Relaxed structures from a DFT study of Ti on Al's site at the I1 stacking fault on (0001) in AlN (P63mc)

They can include metastable forms and reference structures, such as a clean host or a free molecule. Learned potentials proposed many of the starting structures, and made any amorphous part.

A guest at one site (Al131N132Ti, charge +1), relaxed in r2SCAN:
264
Lattice="9.3213 -5.3817 0 0 10.7633 0 -1.5536 0.8969 27.4203" pbc="T T T"
N 4.661 -2.691 1.888
N 7.768 -2.691 1.888
N 0 0 1.888
N 3.107 0 1.889
N 6.215 0 1.888
N 1.554 2.691 1.888
N 4.661 2.691 1.888
N 7.768 2.691 1.888
N 0 5.381 1.888
N 3.108 5.381 1.888
N 6.215 5.381 1.888
N 1.554 8.072 1.888
Al 7.768 -4.485 2.482
Al 3.107 -1.794 2.482
Al 6.215 -1.794 2.482
Al 1.554 0.897 2.482
Al 4.661 0.897 2.482
Al 7.768 0.897 2.482
Al 0 3.588 2.482
Al 3.107 3.588 2.482
Al 6.215 3.588 2.482
Al 1.554 6.278 2.482
Al 4.661 6.278 2.482
Al 0 8.969 2.482
N 7.768 -4.485 4.379
N 3.107 -1.794 4.379
N 6.215 -1.794 4.379
N 1.554 0.897 4.379
N 4.661 0.897 4.379
N 7.768 0.897 4.379
N 0.001 3.587 4.379
N 3.107 3.587 4.379
N 6.215 3.587 4.379
N 1.554 6.278 4.379
N 4.661 6.278 4.379
N 0 8.969 4.379
Al 4.661 -2.691 4.968
Al 7.768 -2.691 4.968
Al 0.001 0 4.969
Al 3.107 0 4.969
Al 6.215 0 4.968
Al 1.554 2.691 4.969
Al 4.661 2.691 4.968
Al 7.768 2.691 4.968
Al 0 5.381 4.968
Al 3.108 5.381 4.968
Al 6.215 5.381 4.968
Al 1.554 8.072 4.968
N 4.661 -2.691 6.868
N 7.769 -2.691 6.869
N 0.001 0 6.869
N 3.107 0 6.869
N 6.214 0 6.868
N 1.554 2.69 6.869
N 4.661 2.69 6.869
N 7.768 2.691 6.868
N 0 5.381 6.868
N 3.108 5.381 6.868
N 6.215 5.382 6.868
N 1.554 8.073 6.869
Al 7.768 -4.485 7.454
Al 3.108 -1.794 7.454
Al 6.215 -1.794 7.453
Al 1.554 0.897 7.454
Al 4.661 0.897 7.454
Al 7.768 0.897 7.453
Al 0.001 3.587 7.454
Al 3.107 3.587 7.454
Al 6.215 3.587 7.453
Al 1.554 6.279 7.453
Al 4.661 6.278 7.453
Al 0 8.969 7.454
N 7.769 -4.485 9.357
N 3.108 -1.794 9.357
N 6.215 -1.794 9.355
N 1.554 0.897 9.359
N 4.661 0.896 9.357
N 7.768 0.897 9.355
N 0.001 3.587 9.357
N 3.107 3.587 9.357
N 6.214 3.587 9.355
N 1.554 6.279 9.355
N 4.661 6.278 9.355
N 0 8.97 9.357
Al 4.662 -2.691 9.936
Al 7.768 -2.691 9.937
Al 0 0 9.938
Al 3.107 0 9.938
Al 6.215 -0.001 9.936
Al 1.554 2.691 9.938
Al 4.661 2.691 9.937
Al 7.767 2.69 9.936
Al 0.001 5.382 9.936
Al 3.107 5.382 9.936
Al 6.214 5.381 9.936
Al 1.554 8.072 9.937
N 4.662 -2.691 11.841
N 7.769 -2.691 11.842
N 0.001 0 11.848
N 3.107 0 11.848
N 6.216 -0.001 11.841
N 1.554 2.689 11.848
N 4.661 2.69 11.842
N 7.767 2.69 11.841
N 0.001 5.383 11.841
N 3.107 5.383 11.841
N 6.214 5.38 11.841
N 1.554 8.073 11.842
Al 6.215 -1.794 12.422
Al 1.554 0.897 12.421
Al 4.665 0.896 12.418
Al 7.768 0.897 12.421
Al -0.001 3.592 12.418
Al 3.109 3.592 12.418
Al 6.214 3.587 12.422
Al 1.554 6.279 12.422
Al 4.661 6.278 12.421
Al 7.764 6.278 12.418
Al -0.002 8.966 12.418
Al 3.11 8.966 12.418
N 6.214 -1.794 14.342
N 4.665 0.896 14.341
N 7.768 0.897 14.34
N -0.001 3.591 14.341
N 3.109 3.591 14.342
N 6.215 3.588 14.342
N 1.554 6.278 14.342
N 4.661 6.278 14.34
N 7.764 6.278 14.341
N -0.002 8.966 14.342
N 3.11 8.966 14.341
N 1.554 0.897 14.37
Al 4.664 -0.899 14.936
Al 7.764 -0.894 14.936
Al -0.016 1.803 14.905
Al 3.124 1.803 14.905
Al 6.22 1.796 14.936
Al 1.554 4.488 14.936
Al 4.665 4.488 14.936
Al 7.766 4.483 14.936
Al -0.001 7.17 14.936
Al 3.108 7.17 14.936
Al 6.209 7.177 14.936
Al 1.554 9.847 14.905
N 6.208 -3.585 16.84
N 4.66 -0.897 16.841
N 7.762 -0.893 16.84
N -0.033 1.813 16.833
N 3.141 1.813 16.834
N 6.221 1.796 16.84
N 1.554 4.483 16.841
N 4.667 4.489 16.84
N 7.769 4.485 16.842
N -0.001 7.168 16.84
N 3.108 7.168 16.84
N 1.554 9.828 16.834
Al 6.216 -1.795 17.437
Ti 1.554 0.897 17.395
Al 4.699 0.886 17.443
Al 7.768 0.897 17.437
Al -0.009 3.626 17.443
Al 3.117 3.626 17.443
Al 6.213 3.586 17.437
Al 1.554 6.28 17.437
Al 4.661 6.278 17.437
Al 7.73 6.267 17.443
Al -0.028 8.941 17.443
Al 3.136 8.941 17.443
N 3.109 -1.796 19.331
N 6.214 -1.794 19.332
N 1.554 0.897 19.319
N 4.663 0.896 19.331
N 7.768 0.897 19.332
N 0 3.589 19.331
N 3.108 3.589 19.331
N 6.215 3.588 19.332
N 1.554 6.278 19.332
N 4.661 6.278 19.332
N 7.766 6.278 19.331
N -0.001 8.968 19.331
Al 6.209 -3.586 19.938
Al 4.665 -0.899 19.939
Al 7.763 -0.893 19.938
Al -0.027 1.809 19.944
Al 3.135 1.809 19.944
Al 6.22 1.796 19.938
Al 1.554 4.488 19.939
Al 4.666 4.488 19.938
Al 7.765 4.482 19.939
Al 0 7.169 19.938
Al 3.108 7.169 19.938
Al 1.554 9.835 19.944
N 6.215 -3.588 21.827
N 1.554 -0.895 21.823
N 4.661 -0.897 21.827
N 7.769 -0.898 21.827
N 0.002 1.793 21.823
N 3.106 1.793 21.823
N 6.214 1.794 21.827
N 1.554 4.484 21.827
N 4.661 4.484 21.827
N 7.768 4.485 21.827
N 0.001 7.176 21.827
N 3.107 7.176 21.827
Al 3.11 -1.795 22.433
Al 6.215 -1.794 22.432
Al 1.554 0.897 22.434
Al 4.663 0.895 22.433
Al 7.768 0.897 22.432
Al 0.001 3.59 22.433
Al 3.107 3.59 22.433
Al 6.214 3.587 22.432
Al 1.554 6.279 22.432
Al 4.661 6.278 22.432
Al 7.766 6.277 22.433
Al -0.002 8.968 22.433
N 7.769 -4.485 24.322
N 3.107 -1.794 24.322
N 6.214 -1.794 24.322
N 1.554 0.897 24.321
N 4.66 0.897 24.322
N 7.768 0.897 24.322
N 0 3.587 24.322
N 3.107 3.587 24.322
N 6.215 3.588 24.322
N 1.554 6.278 24.322
N 4.661 6.278 24.322
N 0.001 8.97 24.322
Al 6.214 -3.588 24.924
Al 1.554 -0.897 24.925
Al 4.661 -0.897 24.924
Al 7.768 -0.897 24.924
Al 0 1.794 24.925
Al 3.108 1.794 24.925
Al 6.215 1.794 24.924
Al 1.554 4.484 24.924
Al 4.661 4.485 24.924
Al 7.768 4.485 24.924
Al 0 7.175 24.924
Al 3.107 7.175 24.924
N 6.215 -3.588 26.816
N 1.554 -0.897 26.816
N 4.661 -0.897 26.816
N 7.768 -0.897 26.816
N 0.001 1.794 26.816
N 3.107 1.794 26.816
N 6.214 1.794 26.816
N 1.554 4.484 26.816
N 4.661 4.484 26.816
N 7.768 4.485 26.816
N 0 7.176 26.816
N 3.107 7.176 26.816
Al 3.108 -1.794 27.414
Al 6.215 -1.794 27.414
Al -1.553 0.897 27.414
Al 1.554 0.897 27.415
Al 4.661 0.897 27.414
Al 0 3.588 27.414
Al 3.108 3.588 27.414
Al 6.215 3.588 27.414
Al -1.553 6.278 27.414
Al 1.554 6.278 27.414
Al 4.661 6.278 27.414
Al 0 8.969 27.414

A guest at one site (Al131N132Ti, charge +1), relaxed in r2SCAN:
264
Lattice="9.3213 -5.3817 0 0 10.7633 0 -1.5536 0.8969 27.4203" pbc="T T T"
N 4.66 -2.69 1.878
N 7.768 -2.691 1.877
N 0.002 0.001 1.873
N 3.105 0.001 1.873
N 6.214 0 1.878
N 1.554 2.689 1.873
N 4.66 2.691 1.877
N 7.768 2.692 1.878
N 0 5.381 1.878
N 3.107 5.381 1.878
N 6.215 5.382 1.878
N 1.554 8.073 1.877
Al 7.766 -4.483 2.483
Al 6.214 -1.793 2.482
Al 1.554 0.897 2.484
Al 4.663 0.899 2.483
Al 7.768 0.897 2.482
Al -0.002 3.589 2.483
Al 3.109 3.589 2.483
Al 6.215 3.588 2.483
Al 1.554 6.278 2.482
Al 4.661 6.279 2.482
Al 0 8.967 2.483
Al 3.107 8.967 2.483
N 7.769 -4.485 4.372
N 3.107 -1.793 4.372
N 6.215 -1.794 4.373
N 1.554 0.897 4.372
N 4.66 0.897 4.372
N 7.768 0.897 4.373
N 0.001 3.587 4.372
N 3.106 3.587 4.372
N 6.214 3.588 4.373
N 1.554 6.279 4.373
N 4.661 6.279 4.373
N 0 8.971 4.372
Al 4.661 -2.691 4.974
Al 7.768 -2.691 4.975
Al 0 0 4.976
Al 3.107 0 4.976
Al 6.214 0 4.974
Al 1.554 2.691 4.976
Al 4.661 2.691 4.975
Al 7.768 2.691 4.974
Al 0 5.382 4.974
Al 3.107 5.382 4.974
Al 6.214 5.382 4.974
Al 1.554 8.073 4.975
N 4.661 -2.69 6.867
N 7.768 -2.691 6.867
N 0 0 6.867
N 3.107 0 6.867
N 6.214 0 6.867
N 1.554 2.691 6.867
N 4.661 2.691 6.867
N 7.768 2.691 6.867
N 0 5.382 6.867
N 3.107 5.382 6.867
N 6.214 5.382 6.867
N 1.554 8.073 6.867
Al 7.768 -4.484 7.465
Al 3.107 -1.794 7.465
Al 6.214 -1.794 7.465
Al 1.554 0.897 7.466
Al 4.661 0.897 7.465
Al 7.768 0.897 7.464
Al 0 3.588 7.465
Al 3.107 3.588 7.465
Al 6.214 3.588 7.465
Al 1.554 6.279 7.465
Al 4.661 6.279 7.464
Al 0 8.97 7.465
N 7.768 -4.484 9.36
N 3.107 -1.794 9.36
N 6.214 -1.794 9.359
N 1.553 0.897 9.36
N 4.661 0.897 9.36
N 7.768 0.897 9.359
N 0 3.588 9.36
N 3.107 3.588 9.36
N 6.214 3.588 9.36
N 1.554 6.279 9.36
N 4.661 6.279 9.359
N 0 8.97 9.36
Al 4.661 -2.691 9.953
Al 7.768 -2.691 9.953
Al 0 0 9.954
Al 3.107 0 9.954
Al 6.214 0 9.953
Al 1.554 2.691 9.954
Al 4.661 2.691 9.953
Al 7.768 2.691 9.953
Al 0 5.382 9.953
Al 3.107 5.382 9.953
Al 6.214 5.382 9.953
Al 1.553 8.073 9.953
N 4.661 -2.69 11.851
N 7.768 -2.691 11.851
N 0 0 11.852
N 3.107 0 11.851
N 6.214 0 11.851
N 1.553 2.691 11.852
N 4.661 2.691 11.851
N 7.768 2.691 11.851
N 0 5.382 11.851
N 3.107 5.382 11.851
N 6.215 5.382 11.851
N 1.553 8.073 11.851
Al 7.768 -4.484 12.441
Al 3.107 -1.794 12.441
Al 6.214 -1.794 12.441
Al 1.553 0.897 12.442
Al 4.66 0.897 12.441
Al 7.768 0.897 12.441
Al 0 3.588 12.441
Al 3.107 3.588 12.441
Al 6.214 3.588 12.441
Al 1.554 6.279 12.441
Al 4.661 6.279 12.441
Al 0 8.97 12.441
N 7.768 -4.484 14.356
N 3.107 -1.793 14.354
N 6.215 -1.794 14.355
N 1.553 0.897 14.356
N 4.66 0.897 14.354
N 7.768 0.897 14.354
N 0 3.587 14.356
N 3.107 3.588 14.355
N 6.215 3.588 14.354
N 1.554 6.278 14.354
N 4.661 6.279 14.354
N 0 8.97 14.355
Al 6.215 -3.588 14.953
Al 1.554 -0.896 14.953
Al 4.661 -0.897 14.951
Al 7.768 -0.897 14.953
Al 0 1.794 14.954
Al 3.107 1.794 14.953
Al 6.214 1.794 14.951
Al 1.553 4.485 14.953
Al 4.661 4.485 14.951
Al 7.768 4.485 14.953
Al 0 7.176 14.951
Al 3.107 7.176 14.951
N 6.215 -3.588 16.856
N 1.554 -0.896 16.856
N 4.661 -0.897 16.853
N 7.769 -0.897 16.856
N 0 1.794 16.859
N 3.106 1.794 16.856
N 6.214 1.794 16.853
N 1.553 4.484 16.856
N 4.661 4.485 16.853
N 7.768 4.486 16.856
N 0 7.176 16.853
N 3.107 7.176 16.853
Al 7.768 -4.485 17.438
Al 3.108 -1.794 17.434
Al 6.214 -1.793 17.434
Al 1.554 0.897 17.438
Al 4.661 0.897 17.434
Al 7.768 0.898 17.434
Al 0 3.588 17.438
Al 3.108 3.588 17.434
Al 6.214 3.588 17.434
Al 1.554 6.28 17.434
Al 4.66 6.278 17.434
Al 0 8.969 17.434
N 7.768 -4.484 19.349
N 3.108 -1.794 19.338
N 6.213 -1.793 19.339
N 1.553 0.897 19.349
N 4.661 0.897 19.338
N 7.768 0.898 19.338
N 0 3.587 19.349
N 3.108 3.589 19.339
N 6.214 3.588 19.338
N 1.554 6.28 19.338
N 4.66 6.278 19.338
N 0 8.968 19.339
Al 6.209 -3.585 19.915
Al 4.66 -0.896 19.919
Al 7.763 -0.893 19.915
Al 0 1.794 19.92
Al 3.113 1.796 19.915
Al 6.214 1.794 19.918
Al 1.558 4.489 19.915
Al 4.662 4.486 19.919
Al 7.767 4.479 19.915
Al 0 7.175 19.919
Al 3.107 7.176 19.918
Al 1.554 9.861 19.915
N 6.209 -3.586 21.824
N 4.66 -0.896 21.824
N 7.764 -0.894 21.824
N 3.112 1.796 21.824
N 6.214 1.794 21.823
N 1.558 4.488 21.824
N 4.661 4.485 21.824
N 7.767 4.48 21.824
N 0 7.175 21.824
N 3.107 7.176 21.823
N 1.554 9.861 21.824
N 0 1.794 21.852
Al 6.211 -1.792 22.406
Al 1.57 0.887 22.37
Al 4.666 0.896 22.406
Al 7.767 0.903 22.406
Al 0 3.607 22.37
Al 3.111 3.59 22.406
Al 6.21 3.584 22.406
Al 1.555 6.284 22.406
Al 4.655 6.277 22.406
Al 7.751 6.269 22.37
Al 0 8.966 22.406
Al 3.111 8.966 22.406
N 3.113 -1.798 24.31
N 6.215 -1.794 24.312
N 1.587 0.878 24.301
N 4.668 0.894 24.31
N 7.767 0.904 24.31
N 0 3.626 24.301
N 3.106 3.587 24.312
N 6.208 3.584 24.31
N 1.555 6.286 24.31
N 4.654 6.276 24.31
N 7.735 6.26 24.301
N 0 8.971 24.312
Al 4.659 -0.896 24.908
Al 7.739 -0.869 24.913
Ti 0 1.794 24.863
Al 3.145 1.805 24.913
Al 6.214 1.794 24.908
Al 7.758 4.447 24.913
Al 1.582 4.512 24.913
Al 4.663 4.486 24.908
Al 0 7.174 24.908
Al 3.107 7.176 24.908
Al 6.176 7.187 24.913
Al 1.563 9.828 24.913
N 6.212 -3.587 26.802
N 1.554 -0.898 26.802
N 4.661 -0.897 26.803
N 7.767 -0.895 26.801
N 0 1.794 26.788
N 3.109 1.794 26.802
N 6.214 1.794 26.803
N 1.555 4.486 26.802
N 4.66 4.485 26.803
N 7.767 4.483 26.802
N 0 7.176 26.803
N 3.107 7.176 26.803
Al 3.112 -1.797 27.408
Al 6.211 -1.792 27.409
Al 1.58 0.882 27.414
Al 4.666 0.895 27.408
Al 7.767 0.903 27.408
Al 0 3.619 27.414
Al 3.111 3.59 27.409
Al 6.209 3.584 27.408
Al 1.554 6.285 27.408
Al 4.655 6.277 27.408
Al 7.741 6.263 27.414
Al 0 8.966 27.409

A guest at one site (Al131N132Ti, charge +1), relaxed in r2SCAN:
264
Lattice="9.3213 -5.3817 0 0 10.7633 0 -1.5536 0.8969 27.4203" pbc="T T T"
N 4.661 -2.69 1.873
N 7.768 -2.689 1.872
N 0.001 0.001 1.858
N 3.109 0 1.872
N 6.215 0 1.873
N 1.555 2.693 1.872
N 4.661 2.691 1.873
N 7.767 2.69 1.872
N 0 5.382 1.873
N 3.108 5.382 1.873
N 6.213 5.382 1.872
N 1.555 8.072 1.872
Al 7.741 -4.469 2.484
Al 3.111 -1.795 2.48
Al 6.21 -1.79 2.479
Al 1.581 0.913 2.484
Al 4.667 0.9 2.479
Al 7.767 0.891 2.479
Al 0 3.592 2.48
Al 3.112 3.592 2.479
Al 6.211 3.586 2.48
Al 1.555 6.273 2.479
Al 4.656 6.281 2.479
Al 0.001 8.939 2.485
N 7.77 -4.486 4.364
N 3.108 -1.794 4.368
N 6.215 -1.794 4.368
N 1.552 0.896 4.364
N 4.661 0.897 4.369
N 7.769 0.898 4.369
N 0.001 3.588 4.368
N 3.107 3.588 4.369
N 6.215 3.588 4.368
N 1.554 6.279 4.369
N 4.662 6.279 4.368
N 0.001 8.972 4.364
Al 4.662 -2.691 4.973
Al 7.769 -2.688 4.974
Al 0.001 0 4.975
Al 3.11 -0.001 4.974
Al 6.215 0 4.973
Al 1.554 2.694 4.974
Al 4.661 2.691 4.973
Al 7.766 2.69 4.974
Al 0.001 5.382 4.973
Al 3.108 5.382 4.973
Al 6.213 5.38 4.974
Al 1.557 8.072 4.974
N 4.661 -2.691 6.864
N 7.769 -2.692 6.863
N 0.001 0 6.862
N 3.107 0 6.863
N 6.215 0 6.864
N 1.554 2.69 6.863
N 4.662 2.691 6.864
N 7.769 2.691 6.863
N 0.001 5.381 6.864
N 3.108 5.382 6.864
N 6.216 5.382 6.863
N 1.554 8.073 6.863
Al 7.768 -4.485 7.467
Al 3.108 -1.794 7.465
Al 6.215 -1.794 7.465
Al 1.554 0.897 7.467
Al 4.662 0.897 7.465
Al 7.769 0.897 7.465
Al 0.001 3.588 7.465
Al 3.108 3.588 7.465
Al 6.215 3.588 7.465
Al 1.554 6.278 7.465
Al 4.661 6.279 7.465
Al 0.001 8.969 7.467
N 7.769 -4.485 9.358
N 3.108 -1.794 9.358
N 6.215 -1.794 9.358
N 1.554 0.897 9.358
N 4.661 0.897 9.358
N 7.769 0.897 9.358
N 0.001 3.587 9.358
N 3.108 3.587 9.358
N 6.215 3.588 9.358
N 1.554 6.279 9.358
N 4.662 6.278 9.358
N 0.001 8.97 9.358
Al 4.662 -2.691 9.956
Al 7.769 -2.691 9.956
Al 0.001 0 9.957
Al 3.108 0 9.956
Al 6.215 0 9.955
Al 1.554 2.691 9.956
Al 4.661 2.691 9.956
Al 7.769 2.691 9.956
Al 0.001 5.382 9.956
Al 3.108 5.381 9.955
Al 6.215 5.381 9.956
Al 1.555 8.072 9.956
N 4.661 -2.691 11.851
N 7.769 -2.691 11.851
N 0.001 0 11.851
N 3.108 0 11.851
N 6.215 0 11.851
N 1.554 2.691 11.851
N 4.662 2.691 11.851
N 7.769 2.691 11.851
N 0.001 5.381 11.851
N 3.108 5.381 11.851
N 6.215 5.381 11.851
N 1.554 8.072 11.851
Al 7.769 -4.485 12.445
Al 3.108 -1.794 12.445
Al 6.215 -1.794 12.445
Al 1.554 0.897 12.445
Al 4.662 0.897 12.445
Al 7.769 0.897 12.445
Al 0.001 3.587 12.445
Al 3.108 3.588 12.445
Al 6.215 3.588 12.445
Al 1.554 6.278 12.445
Al 4.662 6.278 12.445
Al 0.001 8.969 12.445
N 7.768 -4.485 14.356
N 3.108 -1.794 14.356
N 6.215 -1.794 14.355
N 1.554 0.897 14.356
N 4.661 0.897 14.355
N 7.768 0.897 14.356
N 0.001 3.587 14.356
N 3.108 3.588 14.356
N 6.215 3.588 14.356
N 1.554 6.278 14.355
N 4.662 6.278 14.355
N 0.001 8.969 14.356
Al 6.215 -3.588 14.957
Al 1.554 -0.897 14.957
Al 4.662 -0.897 14.957
Al 7.768 -0.897 14.957
Al 0 1.794 14.957
Al 3.108 1.794 14.957
Al 6.215 1.794 14.957
Al 1.554 4.484 14.957
Al 4.662 4.485 14.957
Al 7.768 4.485 14.957
Al 0.001 7.175 14.957
Al 3.108 7.175 14.957
N 6.215 -3.588 16.858
N 1.554 -0.897 16.857
N 4.662 -0.897 16.857
N 7.768 -0.898 16.857
N 0 1.793 16.858
N 3.107 1.793 16.857
N 6.215 1.794 16.857
N 1.554 4.484 16.857
N 4.662 4.485 16.857
N 7.768 4.485 16.858
N 0 7.176 16.857
N 3.108 7.175 16.857
Al 7.768 -4.485 17.444
Al 3.108 -1.794 17.44
Al 6.215 -1.794 17.442
Al 1.554 0.897 17.442
Al 4.661 0.897 17.44
Al 7.768 0.897 17.44
Al 0.001 3.587 17.442
Al 3.108 3.588 17.44
Al 6.215 3.588 17.442
Al 1.554 6.278 17.44
Al 4.662 6.279 17.442
Al 0 8.97 17.442
N 7.768 -4.485 19.349
N 3.107 -1.794 19.343
N 6.215 -1.795 19.346
N 1.553 0.897 19.346
N 4.661 0.897 19.343
N 7.768 0.897 19.343
N 0 3.587 19.346
N 3.108 3.588 19.343
N 6.215 3.588 19.346
N 1.554 6.279 19.343
N 4.662 6.279 19.346
N -0.001 8.97 19.346
Al 6.214 -3.588 19.929
Al 1.555 -0.897 19.924
Al 4.66 -0.896 19.924
Al 7.768 -0.896 19.925
Al 0 1.794 19.929
Al 3.108 1.794 19.924
Al 6.215 1.793 19.924
Al 1.555 4.485 19.924
Al 4.66 4.484 19.924
Al 7.768 4.485 19.929
Al 0 7.175 19.924
Al 3.107 7.176 19.924
N 6.215 -3.588 21.84
N 1.555 -0.897 21.83
N 4.66 -0.896 21.829
N 7.768 -0.895 21.83
N 0 1.794 21.84
N 3.108 1.795 21.829
N 6.214 1.793 21.829
N 1.555 4.485 21.829
N 4.66 4.484 21.829
N 7.768 4.486 21.84
N 0 7.175 21.829
N 3.107 7.176 21.829
Al 7.768 -4.484 22.411
Al 3.108 -1.794 22.409
Al 6.214 -1.788 22.406
Al 1.559 0.895 22.406
Al 4.661 0.897 22.409
Al 7.768 0.898 22.409
Al 0.001 3.594 22.406
Al 3.106 3.587 22.409
Al 6.21 3.584 22.406
Al 1.554 6.279 22.408
Al 4.655 6.277 22.406
Al 0.005 8.966 22.406
N 7.768 -4.484 24.343
N 3.108 -1.794 24.315
N 6.214 -1.788 24.315
N 1.559 0.895 24.314
N 4.661 0.897 24.313
N 7.768 0.898 24.315
N 0.001 3.593 24.315
N 3.107 3.588 24.315
N 6.21 3.585 24.314
N 1.554 6.279 24.313
N 4.656 6.277 24.314
N 0.004 8.967 24.315
Al 6.198 -3.578 24.861
Al 1.557 -0.899 24.897
Al 4.657 -0.893 24.897
Al 7.768 -0.892 24.897
Al 0.017 1.804 24.861
Al 3.112 1.796 24.897
Al 6.213 1.789 24.897
Al 1.558 4.489 24.897
Al 4.657 4.483 24.897
Al 7.768 4.466 24.86
Al 0.001 7.171 24.897
Al 3.102 7.178 24.897
N 6.181 -3.568 26.792
N 1.553 -0.896 26.802
N 4.655 -0.892 26.801
N 7.768 -0.897 26.802
N 0.034 1.814 26.792
N 3.114 1.797 26.801
N 6.214 1.787 26.801
N 7.768 4.447 26.792
N 1.56 4.49 26.801
N 4.662 4.486 26.802
N 0.001 7.169 26.801
N 3.101 7.179 26.801
Ti 7.768 -4.484 27.353
Al 3.109 -1.794 27.398
Al 6.205 -1.755 27.404
Al 1.592 0.887 27.404
Al 4.661 0.898 27.398
Al 7.768 0.9 27.398
Al 0.01 3.627 27.404
Al 3.105 3.587 27.398
Al 6.186 3.561 27.404
Al 1.554 6.279 27.398
Al 4.623 6.268 27.404
Al 0.029 8.943 27.404
